Relaxed surfaces of GdNiBC (P4/nmm)

Miller indices refer to the conventional cell with roughly a = 3.6 Å, c = 7.5 Å. A slab's termination, or an adsorbate's site, needn't be the most stable one. Unless it was free, the lattice is the bulk crystal's, which may come from another functional.

A (001) slab with C added as an adsorbate (B4C5Gd4Ni4, net moment 27.9 μB), relaxed in RPBE with the first 10 atoms held:
17
Lattice="3.6555 3.6555 0 -3.6555 3.6555 0 0 0 20.5824" pbc="T T F"
C -0.914 2.742 6.439
C 2.742 2.742 6.439
Gd 0.914 0.914 6.516
Gd 0.914 4.569 6.516
B -0.914 2.742 7.938
B 2.742 2.742 7.938
Ni -0.914 0.914 9.041
Ni -2.742 2.742 9.041
Ni 0.914 2.742 9.041
Ni -0.914 4.569 9.041
B -2.741 4.568 9.958
B 0.915 4.568 10.165
C 0.908 0.922 11.449
Gd -0.92 2.751 11.711
Gd 2.734 2.752 11.711
C 0.905 4.582 11.671
C 0.897 0.939 12.76

A (001) slab with O added as an adsorbate (B4C4Gd4Ni4O, net moment 28 μB), relaxed in RPBE with the first 10 atoms held:
17
Lattice="3.6555 3.6555 0 -3.6555 3.6555 0 0 0 20.5824" pbc="T T F"
C -0.914 2.742 6.439
C 2.742 2.742 6.439
Gd 0.914 0.914 6.516
Gd 0.914 4.569 6.516
B -0.914 2.742 7.938
B 2.742 2.742 7.938
Ni -0.914 0.914 9.041
Ni -2.742 2.742 9.041
Ni 0.914 2.742 9.041
Ni -0.914 4.569 9.041
B 0.914 0.943 10.149
B 0.914 4.559 10.11
Gd -0.871 2.721 11.573
Gd 2.699 2.721 11.573
C 0.914 4.647 11.595
C -2.742 4.457 11.697
O 0.914 1.733 12.736

A (001) slab with O added as an adsorbate (B4C4Gd4Ni4O, net moment 28.1 μB), relaxed in RPBE with the first 10 atoms held:
17
Lattice="3.6555 3.6555 0 -3.6555 3.6555 0 0 0 20.5824" pbc="T T F"
C -0.914 2.742 6.439
C 2.742 2.742 6.439
Gd 0.914 0.914 6.516
Gd 0.914 4.569 6.516
B -0.914 2.742 7.938
B 2.742 2.742 7.938
Ni -0.914 0.914 9.041
Ni -2.742 2.742 9.041
Ni 0.914 2.742 9.041
Ni -0.914 4.569 9.041
B 0.934 0.934 10.144
B 0.905 4.561 10.124
Gd 2.702 2.702 11.529
Gd -0.908 2.748 11.633
C 0.934 4.589 11.617
C 0.817 0.817 11.664
O 1.345 1.345 12.813
